Relaxed point defects in CdAgGaTe3 (I-42d)

Each is one defect in a periodic cell, named by the atoms that it adds and removes. Nearby atoms may have rearranged, and its site needn't be the most stable one. Unless it was free, the lattice is the bulk crystal's, which may come from another functional.

Cd in place of one Te atom (Ag16Cd17Ga16Te47, charge -1, atomic moments summing to 0.5 μB), relaxed in r2SCAN+rVV10:
96
Lattice="0 12.7714 0 12.7714 6.3857 0 3.1929 -3.1929 -18.5855" pbc="T T T"
Cd 12.812 6.347 -18.576
Cd 6.47 -0.083 -18.536
Cd 3.248 3.089 -18.504
Cd 9.568 9.602 -18.529
Te 4.918 7.912 -17.052
Te 7.926 4.651 -16.957
Te 11.247 1.636 -16.905
Te 14.343 4.621 -16.932
Te 11.266 8.039 -16.923
Te 14.299 11.031 -16.926
Te 4.908 1.574 -16.813
Te 7.866 10.981 -16.832
Ag 3.24 6.335 -15.562
Ag 2.983 0.088 -15.52
Ag 9.596 6.326 -15.522
Ag 9.479 12.786 -15.487
Ga 12.773 3.162 -15.393
Ga 12.731 9.587 -15.376
Ga 6.445 3.181 -15.349
Ga 6.123 9.514 -15.273
Te 7.941 7.924 -14.008
Te 14.301 14.285 -14.008
Te 7.927 1.638 -13.868
Te 4.881 4.793 -13.941
Te 11.281 4.786 -13.941
Te 14.296 8.065 -13.871
Cd 4.623 11.164 -13.947
Te 11.18 11.181 -13.942
Ga 6.09 0.066 -12.6
Ga 6.442 6.398 -12.526
Ga 12.774 6.41 -12.488
Ga 12.732 12.765 -12.502
Ag 9.575 3.26 -12.365
Ag 9.481 9.572 -12.398
Ag 3.24 3.25 -12.323
Ag 2.964 9.507 -12.341
Te 4.898 8.009 -11.069
Te 7.85 11.367 -11.058
Te 11.238 7.934 -10.981
Te 14.295 11.317 -10.953
Te 11.247 14.308 -10.964
Te 7.913 4.927 -10.912
Te 14.327 4.966 -10.925
Te 4.906 1.677 -10.82
Cd 3.235 6.493 -9.379
Cd 9.541 12.752 -9.355
Cd 3.26 0.098 -9.273
Cd 9.608 6.432 -9.286
Cd 12.79 9.591 -9.293
Cd 6.461 9.664 -9.343
Cd 12.788 15.99 -9.304
Cd 6.416 3.308 -9.154
Te 1.672 1.671 -7.591
Te 11.089 4.731 -7.62
Te 4.649 4.832 -7.589
Te 1.697 8.065 -7.633
Te 8.07 8.076 -7.626
Te 4.703 11.108 -7.637
Te 11.078 11.124 -7.648
Te 8.101 14.432 -7.613
Ag 6.414 6.416 -6.163
Ag 12.781 6.358 -6.16
Ag 6.393 12.762 -6.201
Ag 12.78 12.77 -6.217
Ga 3.187 3.221 -6.106
Ga 3.203 9.589 -6.102
Ga 9.592 9.595 -6.11
Ga 9.591 15.961 -6.096
Te 4.799 1.678 -4.676
Te 11.179 8.052 -4.651
Te 11.193 14.428 -4.659
Te 1.579 4.718 -4.649
Te 7.981 4.712 -4.645
Te 4.801 8.069 -4.634
Te 1.607 11.089 -4.617
Te 8 11.115 -4.646
Ga 6.396 3.175 -3.189
Ga 6.404 9.595 -3.188
Ga 12.78 9.564 -3.184
Ga 12.78 15.929 -3.179
Ag 3.223 6.354 -3.135
Ag 9.569 6.396 -3.118
Ag 3.21 12.793 -3.113
Ag 9.608 12.767 -3.102
Te 1.519 1.663 -1.658
Te 4.877 4.693 -1.671
Te 1.484 7.947 -1.693
Te 7.894 8.044 -1.66
Te 4.911 11.132 -1.681
Te 11.282 11.096 -1.658
Te 7.901 14.41 -1.67
Te 11.257 17.484 -1.7
Cd 3.246 9.48 -0.125
Cd 6.413 6.333 -0.004
Cd 0.069 12.68 -0.019
Cd 9.604 15.94 -0.009

Cd in place of one Ga atom (Ag16Cd17Ga15Te48, charge -1), relaxed in r2SCAN+rVV10:
96
Lattice="0 12.7714 0 12.7714 6.3857 0 3.1929 -3.1929 -18.5855" pbc="T T T"
Cd 6.384 0.001 -18.559
Cd 12.808 6.395 -18.557
Cd 12.735 12.755 -18.553
Te 4.848 1.705 -16.916
Te 11.225 1.695 -16.897
Te 7.914 4.696 -16.932
Te 14.317 4.688 -16.897
Te 4.86 8.079 -16.929
Te 11.242 8.078 -16.919
Te 7.915 11.067 -16.915
Te 14.305 11.078 -16.914
Ag 3.214 -0.004 -15.483
Ag 3.186 6.403 -15.496
Ag 9.579 6.381 -15.499
Ag 9.569 12.76 -15.484
Ga 6.383 3.204 -15.4
Ga 12.77 3.191 -15.386
Ga 6.382 9.574 -15.389
Ga 12.774 9.574 -15.397
Te 7.905 1.597 -13.963
Te 4.865 4.813 -13.96
Te 7.917 7.972 -13.951
Te 14.294 7.964 -13.959
Te 11.252 11.175 -13.958
Te 11.246 4.797 -13.944
Te 4.863 11.174 -13.931
Te 14.3 14.368 -13.934
Ga 6.393 0.009 -12.486
Ag 3.195 3.197 -12.459
Ga 6.388 6.392 -12.48
Ga 12.779 6.38 -12.478
Ga 12.77 12.764 -12.487
Ag 9.554 3.21 -12.427
Ag 3.192 9.581 -12.384
Ag 9.603 9.561 -12.426
Te 4.862 1.542 -11.002
Te 7.913 4.88 -10.962
Te 14.301 4.886 -10.956
Te 4.855 7.881 -10.96
Te 11.242 7.886 -10.964
Te 14.291 11.226 -11.001
Te 7.952 11.27 -11.012
Te 11.205 14.269 -11.013
Cd 3.233 0.014 -9.315
Cd 6.381 3.19 -9.282
Cd 3.15 6.368 -9.314
Cd 9.578 6.383 -9.281
Cd 6.395 9.617 -9.33
Cd 12.77 9.577 -9.285
Cd 9.579 12.767 -9.3
Cd 12.754 15.922 -9.33
Te 1.588 7.967 -7.713
Te 4.799 11.194 -7.71
Te 1.695 1.659 -7.633
Te 4.69 4.726 -7.63
Te 11.108 4.725 -7.641
Te 8.051 8.047 -7.642
Te 11.051 11.082 -7.629
Te 8.113 14.46 -7.631
Ag 6.419 6.346 -6.193
Ag 12.733 6.432 -6.195
Ag 12.739 12.736 -6.207
Ag 6.42 12.813 -6.205
Ga 3.191 3.192 -6.103
Cd 3.191 9.582 -6.068
Ga 9.532 9.577 -6.099
Ga 9.628 15.964 -6.098
Te 4.792 1.66 -4.647
Te 1.593 4.725 -4.647
Te 8.006 4.694 -4.645
Te 4.899 7.941 -4.555
Te 11.149 8.075 -4.645
Te 7.957 11.104 -4.638
Te 1.482 11.22 -4.556
Te 11.201 14.434 -4.635
Ga 6.393 3.181 -3.194
Ga 6.408 9.52 -3.176
Ga 12.766 9.588 -3.196
Ga 12.75 16.021 -3.175
Ag 3.194 6.357 -3.074
Ag 9.578 6.381 -3.106
Ag 3.19 12.797 -3.074
Ag 9.576 12.77 -3.13
Te 1.504 8.066 -1.688
Te 4.886 11.094 -1.69
Te 11.261 11.123 -1.672
Te 7.894 14.416 -1.667
Te 1.494 1.691 -1.645
Te 4.891 4.69 -1.645
Te 7.947 8.053 -1.625
Te 11.21 17.482 -1.62
Cd 0.01 6.406 -0.024
Cd 6.394 6.388 -0.017
Cd 12.761 6.381 -0.016
Cd 3.195 9.583 -0.021
Cd 6.37 12.751 -0.018

Ga in place of one Te atom (Ag16Cd16Ga17Te47, charge +1), relaxed in r2SCAN+rVV10:
96
Lattice="0 12.7714 0 12.7714 6.3857 0 3.1929 -3.1929 -18.5855" pbc="T T T"
Cd 6.46 -0.068 -18.583
Cd 3.231 3.063 -18.504
Cd 12.833 6.369 -18.549
Cd 9.535 9.573 -18.526
Te 4.828 7.931 -17.046
Te 11.229 1.638 -16.901
Te 14.373 4.629 -16.86
Te 7.921 4.656 -16.915
Te 11.25 8.047 -16.904
Te 14.31 11.036 -16.938
Te 4.921 1.545 -16.787
Te 7.83 11.012 -16.8
Ag 3.182 6.345 -15.515
Ag 9.56 6.378 -15.493
Ag 3.172 -0.049 -15.402
Ga 12.734 3.17 -15.389
Ga 6.122 9.474 -15.402
Ga 12.772 9.575 -15.402
Ag 9.514 12.766 -15.449
Ga 6.423 3.186 -15.335
Te 7.863 8.004 -14.009
Te 14.299 14.347 -13.986
Te 7.882 1.576 -13.862
Te 4.854 4.792 -13.939
Te 11.233 4.795 -13.936
Te 14.322 8.006 -13.899
Ga 4.946 11.178 -13.93
Te 11.247 11.168 -13.943
Ga 6.139 0.096 -12.477
Ga 6.405 6.4 -12.531
Ga 12.758 6.41 -12.502
Ag 3.171 9.626 -12.498
Ga 12.769 12.765 -12.481
Ag 3.202 3.235 -12.355
Ag 9.562 3.219 -12.37
Ag 9.531 9.564 -12.423
Te 4.893 8.035 -11.081
Te 7.841 11.315 -11.075
Te 7.911 4.934 -10.957
Te 14.385 4.949 -11.028
Te 11.241 7.925 -10.978
Te 11.249 14.293 -10.973
Te 14.312 11.308 -10.947
Te 4.85 1.647 -10.831
Cd 3.216 6.51 -9.366
Cd 9.518 12.776 -9.355
Cd 9.6 6.419 -9.287
Cd 12.78 9.603 -9.287
Cd 6.443 9.65 -9.294
Cd 12.828 15.982 -9.345
Cd 3.212 0.058 -9.244
Cd 6.434 3.3 -9.195
Te 11.117 4.722 -7.661
Te 11.049 11.132 -7.668
Te 1.652 1.673 -7.595
Te 4.662 4.819 -7.637
Te 1.695 8.078 -7.623
Te 8.066 8.06 -7.626
Te 4.702 11.115 -7.619
Te 8.087 14.442 -7.614
Ag 12.773 6.35 -6.155
Ag 6.393 6.405 -6.168
Ag 6.393 12.774 -6.183
Ag 12.76 12.773 -6.235
Ga 3.186 3.231 -6.125
Ga 3.212 9.586 -6.081
Ga 9.583 9.593 -6.11
Ga 9.614 15.966 -6.109
Te 4.786 1.689 -4.68
Te 1.573 4.733 -4.667
Te 7.987 4.711 -4.661
Te 11.172 8.051 -4.658
Te 11.183 14.415 -4.65
Te 4.806 8.056 -4.618
Te 1.598 11.079 -4.609
Te 7.994 11.114 -4.639
Ga 6.389 3.184 -3.2
Ga 6.419 9.583 -3.174
Ga 12.774 9.572 -3.201
Ga 12.775 15.917 -3.167
Ag 3.191 6.366 -3.123
Ag 9.554 6.403 -3.123
Ag 3.204 12.792 -3.125
Ag 9.574 12.785 -3.086
Te 1.515 1.667 -1.673
Te 4.876 4.715 -1.676
Te 4.891 11.122 -1.681
Te 11.269 11.099 -1.667
Te 11.233 17.474 -1.704
Te 1.484 7.959 -1.642
Te 7.917 8.047 -1.626
Te 7.853 14.409 -1.644
Cd 3.253 9.492 -0.086
Cd 0.01 12.72 -0.062
Cd 6.403 6.35 -0.002
Cd 9.586 15.936 -0.013

Ga in place of one Te atom (Ag16Cd16Ga17Te47, charge -1), relaxed in r2SCAN+rVV10:
96
Lattice="0 12.7714 0 12.7714 6.3857 0 3.1929 -3.1929 -18.5855" pbc="T T T"
Cd 12.816 12.723 -18.579
Cd 6.373 -0.028 -18.467
Cd 3.267 9.502 -18.548
Cd 3.286 2.969 -18.381
Te 11.243 1.627 -16.927
Te 7.859 4.592 -16.942
Te 14.291 4.633 -16.949
Te 4.945 8.034 -16.897
Te 11.262 8.025 -16.91
Te 7.967 11.024 -16.921
Te 14.334 11.018 -16.906
Te 4.775 1.378 -16.568
Ag 9.599 6.247 -15.555
Ag 3.234 6.359 -15.512
Ag 9.539 12.764 -15.473
Ga 12.766 3.137 -15.411
Ga 12.766 9.559 -15.368
Ga 6.401 3.09 -15.322
Ga 6.396 9.612 -15.263
Ag 2.997 -0.547 -14.925
Te 8.027 7.905 -14.005
Te 14.313 14.336 -13.966
Te 8.019 1.644 -13.857
Te 4.893 4.782 -13.928
Te 11.291 4.778 -13.93
Te 14.306 7.985 -13.897
Ga 5.073 11.165 -13.931
Te 11.232 11.17 -13.93
Ag 2.995 10.111 -12.94
Ga 6.378 -0.05 -12.586
Ga 6.399 6.474 -12.537
Ga 12.766 12.776 -12.49
Ag 3.232 3.19 -12.355
Ga 12.764 6.414 -12.443
Ag 9.529 9.573 -12.393
Ag 9.579 3.321 -12.313
Te 4.773 8.194 -11.298
Te 14.33 11.307 -10.96
Te 11.247 14.305 -10.959
Te 4.941 1.533 -10.949
Te 14.283 4.911 -10.909
Te 7.856 4.975 -10.913
Te 11.234 7.932 -10.94
Te 7.959 11.315 -10.941
Cd 3.283 6.592 -9.492
Cd 6.374 9.592 -9.393
Cd 3.257 0.05 -9.317
Cd 6.372 3.23 -9.253
Cd 9.591 6.417 -9.263
Cd 12.814 9.596 -9.287
Cd 9.612 12.782 -9.265
Cd 12.766 15.967 -9.264
Te 4.652 4.831 -7.695
Te 1.704 1.654 -7.608
Te 11.083 4.733 -7.591
Te 1.728 8.045 -7.645
Te 8.035 8.076 -7.636
Te 4.713 11.099 -7.633
Te 11.111 11.106 -7.599
Te 8.083 14.452 -7.609
Ag 6.385 6.378 -6.194
Ag 6.401 12.758 -6.191
Ag 12.819 12.78 -6.192
Ga 3.198 3.252 -6.147
Ag 12.811 6.358 -6.146
Ga 3.206 9.583 -6.1
Ga 9.572 9.579 -6.107
Ga 9.573 15.971 -6.073
Te 4.795 1.695 -4.694
Te 11.199 14.428 -4.655
Te 1.603 4.715 -4.63
Te 7.961 4.722 -4.625
Te 4.792 8.041 -4.639
Te 11.178 8.041 -4.649
Te 1.606 11.055 -4.588
Te 7.994 11.103 -4.629
Ga 6.37 3.178 -3.17
Ga 6.389 9.568 -3.187
Ga 12.785 9.551 -3.179
Ag 3.201 6.388 -3.082
Ag 9.595 6.368 -3.1
Ag 9.632 12.747 -3.104
Ag 3.222 12.798 -3.122
Ga 12.788 15.888 -3.125
Te 7.889 8.022 -1.669
Te 4.886 11.1 -1.676
Te 7.924 14.415 -1.693
Te 11.287 17.474 -1.661
Te 1.525 1.65 -1.646
Te 4.838 4.679 -1.635
Te 1.474 7.93 -1.573
Te 11.306 11.097 -1.641
Cd 6.391 6.336 -0.004
Cd 3.19 9.545 -0.016
Cd 9.598 9.548 -0.012
Cd 6.432 12.748 -0.009

Ga in place of one Te atom (Ag16Cd16Ga17Te47, charge -3), loosely relaxed in r2SCAN+rVV10:
96
Lattice="0 12.7714 0 12.7714 6.3857 0 3.1929 -3.1929 -18.5855" pbc="T T T"
Cd 9.611 3.171 -18.57
Cd 6.366 6.379 -18.583
Cd 12.766 6.362 -18.578
Cd 12.812 12.757 -18.559
Cd 6.459 -0.035 -18.515
Cd 3.226 3.2 -18.53
Cd 3.263 9.496 -18.539
Cd 9.562 9.64 -18.545
Te 14.329 4.698 -16.965
Te 4.882 1.682 -16.902
Te 11.276 1.679 -16.897
Te 7.921 4.681 -16.938
Te 4.929 8.047 -16.898
Te 11.233 8.056 -16.936
Te 7.876 11.023 -16.862
Te 14.288 11.057 -16.867
Ag 3.21 0.004 -15.481
Ag 3.208 6.414 -15.504
Ag 9.573 6.367 -15.482
Ag 9.465 12.843 -15.524
Ga 6.428 3.179 -15.353
Ga 12.837 3.2 -15.391
Ga 12.69 9.58 -15.336
Ga 6.096 9.79 -15.066
Te 11.29 4.8 -13.953
Te 7.882 7.951 -13.982
Te 14.313 7.998 -13.975
Ga 4.408 11.206 -13.97
Te 11.098 11.17 -13.962
Te 7.875 1.606 -13.874
Te 4.865 4.792 -13.935
Te 14.329 14.375 -13.901
Ga 6.1 -0.238 -12.757
Ga 12.711 12.754 -12.558
Ga 6.428 6.387 -12.499
Ga 12.827 6.388 -12.488
Ag 3.233 3.152 -12.363
Ag 9.594 3.216 -12.42
Ag 9.474 9.528 -12.376
Ag 3.264 9.598 -12.443
Te 4.933 1.518 -10.953
Te 14.338 4.872 -10.955
Te 4.891 7.907 -10.967
Te 11.27 7.91 -10.983
Te 7.902 11.322 -11.003
Te 14.303 11.276 -11.005
Te 11.259 14.308 -10.957
Te 7.932 4.878 -10.938
Cd 3.218 6.39 -9.353
Cd 6.46 9.624 -9.357
Cd 3.226 0.081 -9.346
Cd 6.353 3.218 -9.283
Cd 9.597 6.417 -9.315
Cd 12.805 9.6 -9.311
Cd 9.576 12.759 -9.346
Cd 12.764 16.016 -9.299
Te 1.691 8.051 -7.661
Te 4.704 11.114 -7.675
Te 1.685 1.66 -7.612
Te 4.672 4.745 -7.594
Te 11.068 4.744 -7.596
Te 8.077 8.057 -7.618
Te 11.097 11.118 -7.625
Te 8.081 14.436 -7.639
Ag 6.395 6.391 -6.185
Ag 12.784 6.381 -6.167
Ga 3.202 9.591 -6.155
Ag 6.394 12.752 -6.216
Ag 12.8 12.773 -6.195
Ga 3.206 3.173 -6.083
Ga 9.6 9.577 -6.104
Ga 9.567 15.954 -6.106
Te 4.776 8.06 -4.67
Te 1.632 11.109 -4.656
Te 11.184 14.436 -4.664
Te 4.817 1.634 -4.63
Te 1.592 4.699 -4.631
Te 7.976 4.707 -4.644
Te 11.189 8.052 -4.626
Te 7.991 11.1 -4.649
Ga 6.397 3.178 -3.173
Ga 6.368 9.582 -3.198
Ga 12.782 15.968 -3.204
Ag 3.198 6.382 -3.115
Ag 9.576 6.372 -3.108
Ga 12.777 9.573 -3.145
Ag 3.198 12.773 -3.071
Ag 9.607 12.752 -3.117
Te 4.888 4.719 -1.67
Te 1.496 8.03 -1.688
Te 7.886 8.047 -1.692
Te 7.934 14.426 -1.676
Te 11.274 17.497 -1.677
Te 1.519 1.666 -1.632
Te 4.901 11.112 -1.649
Te 11.275 11.118 -1.634

Ga in place of one Te atom (Ag16Cd16Ga17Te47, charge -2, atomic moments summing to 0.5 μB), relaxed in r2SCAN+rVV10:
96
Lattice="0 12.7714 0 12.7714 6.3857 0 3.1929 -3.1929 -18.5855" pbc="T T T"
Cd 9.594 3.175 -18.575
Cd 12.776 6.374 -18.577
Cd 3.26 9.498 -18.55
Cd 12.801 12.764 -18.579
Cd 6.449 -0.031 -18.522
Cd 3.231 3.151 -18.52
Cd 9.557 9.621 -18.55
Te 14.312 4.671 -16.958
Te 11.26 1.672 -16.91
Te 7.906 4.679 -16.94
Te 4.936 8.055 -16.907
Te 11.241 8.064 -16.925
Te 7.89 11.033 -16.864
Te 14.3 11.064 -16.898
Te 4.865 1.627 -16.847
Ag 3.231 6.396 -15.526
Ag 9.577 6.358 -15.495
Ag 9.493 12.819 -15.509
Ag 3.144 -0.045 -15.427
Ga 6.426 3.171 -15.355
Ga 12.803 3.185 -15.393
Ga 12.721 9.594 -15.363
Ga 6.162 9.757 -15.113
Te 7.915 7.953 -13.984
Te 7.907 1.615 -13.883
Te 4.874 4.794 -13.939
Te 11.278 4.794 -13.948
Te 14.299 8.018 -13.943
Ga 4.507 11.189 -13.948
Te 11.158 11.187 -13.947
Te 14.307 14.334 -13.943
Ga 6.161 -0.186 -12.738
Ga 6.432 6.4 -12.51
Ga 12.801 6.394 -12.486
Ag 3.161 9.627 -12.465
Ga 12.729 12.761 -12.514
Ag 3.239 3.173 -12.362
Ag 9.586 3.228 -12.401
Ag 9.501 9.553 -12.386
Te 4.931 1.524 -10.959
Te 11.254 7.912 -10.978
Te 4.873 7.956 -11.03
Te 7.894 11.317 -11.006
Te 14.304 11.28 -10.986
Te 11.24 14.293 -10.958
Te 7.912 4.887 -10.933
Te 14.311 4.898 -10.934
Cd 3.23 6.428 -9.365
Cd 3.241 0.078 -9.333
Cd 6.361 3.204 -9.275
Cd 9.593 6.409 -9.309
Cd 6.446 9.617 -9.349
Cd 12.793 9.587 -9.304
Cd 9.559 12.744 -9.328
Cd 12.768 15.983 -9.297
Te 4.699 11.108 -7.658
Te 1.689 1.661 -7.61
Te 11.076 4.732 -7.611
Te 4.676 4.758 -7.614
Te 1.702 8.049 -7.644
Te 8.076 8.056 -7.62
Te 11.094 11.113 -7.623
Te 8.084 14.435 -7.627
Ag 6.394 6.391 -6.184
Ag 12.777 6.377 -6.173
Ag 6.385 12.76 -6.209
Ag 12.792 12.772 -6.197
Ga 3.194 3.2 -6.1
Ga 3.203 9.59 -6.125
Ga 9.59 9.581 -6.105
Ga 9.573 15.958 -6.101
Te 4.801 1.663 -4.653
Te 4.793 8.063 -4.654
Te 7.988 11.108 -4.651
Te 11.189 14.436 -4.658
Te 1.593 4.713 -4.636
Te 7.978 4.715 -4.643
Te 11.183 8.053 -4.639
Te 1.609 11.097 -4.638
Ga 6.395 3.182 -3.182
Ga 6.383 9.59 -3.19
Ga 12.784 9.566 -3.166
Ga 12.782 15.947 -3.184
Ag 3.207 6.385 -3.116
Ag 9.575 6.384 -3.108
Ag 3.198 12.783 -3.092
Ag 9.601 12.762 -3.111
Te 4.882 4.716 -1.672
Te 1.5 8.011 -1.669
Te 7.888 8.049 -1.678
Te 4.893 11.115 -1.664
Te 11.28 11.109 -1.653
Te 7.914 14.423 -1.675
Te 11.275 17.496 -1.684
Te 1.517 1.667 -1.638
Cd 3.176 9.575 -0.007

Ga in place of one Ag atom (Ag15Cd16Ga17Te48, charge +2), relaxed in r2SCAN+rVV10:
96
Lattice="0 12.7714 0 12.7714 6.3857 0 3.1929 -3.1929 -18.5855" pbc="T T T"
Cd 3.191 3.187 -18.578
Cd 9.614 3.18 -18.575
Cd 9.543 9.591 -18.577
Te 14.309 4.727 -16.969
Te 4.85 8.046 -16.972
Te 4.844 1.655 -16.907
Te 11.277 1.667 -16.876
Te 7.922 4.675 -16.91
Te 11.234 8.096 -16.909
Te 7.879 11.102 -16.879
Te 14.317 11.109 -16.904
Ag 3.167 -0.012 -15.484
Ga 12.771 3.279 -15.452
Ag 3.221 6.398 -15.486
Ag 9.582 6.381 -15.504
Ga 6.387 9.491 -15.45
Ag 9.579 12.768 -15.465
Ga 6.376 3.172 -15.413
Ga 12.778 9.597 -15.411
Te 4.846 4.779 -13.956
Te 14.317 7.996 -13.956
Te 7.864 1.547 -13.937
Te 11.222 4.771 -13.936
Te 7.942 7.996 -13.941
Te 4.793 11.114 -13.924
Te 11.295 11.221 -13.931
Te 14.366 14.426 -13.927
Ga 6.381 6.392 -12.572
Ga 12.785 6.383 -12.573
Ga 6.378 -0.002 -12.4
Ag 3.196 3.197 -12.403
Ag 9.483 3.205 -12.408
Ga 3.19 9.579 -12.43
Ag 9.669 9.566 -12.404
Ga 12.781 12.773 -12.399
Te 14.381 4.808 -11.005
Te 7.85 4.934 -10.963
Te 11.303 7.833 -10.966
Te 4.778 7.967 -11.008
Te 7.946 11.233 -10.979
Te 11.21 14.31 -10.98
Te 4.837 1.517 -10.945
Te 14.316 11.25 -10.943
Cd 6.385 3.199 -9.265
Cd 9.575 6.386 -9.296
Cd 12.762 9.568 -9.268
Cd 9.577 12.772 -9.275
Cd 3.247 -0.004 -9.237
Cd 3.136 6.391 -9.243
Cd 6.4 9.647 -9.249
Cd 12.752 15.9 -9.248
Te 1.684 1.646 -7.627
Te 4.698 4.743 -7.628
Te 11.094 4.732 -7.64
Te 8.06 8.044 -7.641
Te 1.68 8.053 -7.573
Te 4.701 11.1 -7.572
Te 11.077 11.101 -7.626
Te 8.077 14.442 -7.624
Ag 6.388 6.392 -6.18
Ag 12.765 6.383 -6.177
Ag 6.403 12.786 -6.171
Ag 12.749 12.753 -6.171
Ga 3.191 3.194 -6.102
Ga 9.566 9.577 -6.098
Ga 9.588 15.969 -6.096
Ga 3.19 9.574 -6.039
Te 4.797 1.675 -4.655
Te 1.596 4.717 -4.654
Te 7.984 4.725 -4.654
Te 11.17 8.051 -4.654
Te 4.798 8.037 -4.629
Te 1.585 11.112 -4.633
Te 7.982 11.105 -4.643
Te 11.171 14.433 -4.647
Ga 6.392 3.198 -3.194
Ga 6.39 9.58 -3.186
Ga 12.765 9.583 -3.202
Ga 12.774 15.95 -3.19
Ag 3.199 6.361 -3.104
Ag 9.571 6.393 -3.118
Ag 3.203 12.777 -3.122
Ag 9.562 12.784 -3.105
Te 1.513 1.668 -1.694
Te 4.899 4.729 -1.66
Te 1.504 8.019 -1.678
Te 7.897 8.047 -1.669
Te 4.875 11.114 -1.677
Te 11.268 11.13 -1.686
Te 7.878 14.429 -1.66
Te 11.255 17.49 -1.692
Cd 12.771 6.387 -0.057
Cd 3.19 3.197 -0.032
Cd 3.218 9.535 -0.042
Cd 9.559 9.626 -0.039
Cd 9.587 15.957 -0.027

Ga in place of one Cd atom (Ag16Cd15Ga17Te48, charge +1), relaxed in r2SCAN+rVV10:
96
Lattice="0 12.7714 0 12.7714 6.3857 0 3.1929 -3.1929 -18.5855" pbc="T T T"
Cd 12.771 12.785 -18.551
Cd 6.388 -0.021 -18.547
Te 14.385 4.611 -17.01
Te 4.779 8.159 -17.012
Te 4.855 1.69 -16.919
Te 11.218 1.7 -16.923
Te 7.885 4.727 -16.915
Te 11.276 8.042 -16.917
Te 7.944 11.068 -16.92
Te 14.308 11.078 -16.92
Ag 3.19 -0.028 -15.524
Ag 3.199 6.415 -15.529
Ag 9.578 6.387 -15.486
Ag 9.581 12.772 -15.468
Ga 12.795 3.137 -15.4
Ga 6.377 3.201 -15.388
Ga 6.363 9.633 -15.4
Ga 12.779 9.57 -15.388
Te 4.841 4.821 -13.968
Te 11.292 4.793 -13.989
Te 7.869 7.981 -13.989
Te 14.318 7.951 -13.968
Te 7.915 1.61 -13.946
Te 4.845 11.195 -13.928
Te 11.248 11.166 -13.943
Te 14.316 14.346 -13.933
Ga 6.395 0.018 -12.476
Ga 6.376 6.389 -12.484
Ga 12.784 6.384 -12.481
Ga 12.772 12.753 -12.473
Ag 3.193 3.196 -12.438
Ag 9.61 3.213 -12.433
Ag 3.191 9.58 -12.395
Ag 9.549 9.564 -12.433
Te 4.851 1.524 -10.973
Te 7.926 4.878 -10.988
Te 14.3 4.873 -10.956
Te 4.847 7.889 -10.959
Te 11.23 7.896 -10.986
Te 14.313 11.25 -10.966
Te 7.92 11.264 -10.97
Te 11.237 14.277 -10.973
Cd 3.196 0.007 -9.3
Cd 6.391 3.203 -9.298
Cd 3.192 6.376 -9.279
Cd 9.575 6.389 -9.302
Cd 6.382 9.583 -9.296
Cd 12.753 9.583 -9.298
Cd 9.575 12.775 -9.287
Cd 12.771 15.948 -9.286
Te 1.683 1.668 -7.632
Te 4.708 4.72 -7.601
Te 11.079 4.723 -7.63
Te 1.679 8.031 -7.598
Te 8.07 8.048 -7.625
Te 4.695 11.113 -7.624
Te 11.091 11.123 -7.603
Te 8.066 14.437 -7.609
Ag 6.409 6.374 -6.17
Ag 12.772 6.383 -6.211
Ag 6.368 12.78 -6.178
Ga 3.191 3.181 -6.1
Ga 3.2 9.573 -6.106
Ga 9.571 9.582 -6.108
Ag 12.769 12.769 -6.127
Ga 9.576 15.975 -6.1
Te 11.163 8.024 -4.661
Te 1.612 11.132 -4.658
Te 4.773 1.657 -4.617
Te 1.587 4.669 -4.602
Te 8.004 4.727 -4.608
Te 4.797 8.047 -4.649
Te 7.977 11.108 -4.65
Te 11.185 14.487 -4.604
Ga 6.386 3.193 -3.184
Ga 12.721 9.54 -3.187
Ga 6.388 9.577 -3.198
Ga 12.825 16.002 -3.186
Ag 3.199 6.378 -3.123
Ag 9.604 6.387 -3.065
Ag 3.174 12.778 -3.066
Ag 9.574 12.776 -3.123
Te 4.847 4.698 -1.664
Te 1.512 8.04 -1.682
Te 7.881 8.036 -1.665
Te 4.895 11.12 -1.669
Te 11.262 11.112 -1.682
Te 7.919 14.452 -1.665
Te 1.425 1.575 -1.574
Te 11.347 17.581 -1.573
Cd 0.001 6.382 -0.006
Cd 6.336 6.396 -0.004
Cd 3.185 9.586 -0.037
Cd 9.593 9.566 -0.035
Ga 0.001 12.769 0
Cd 6.434 12.755 -0.002
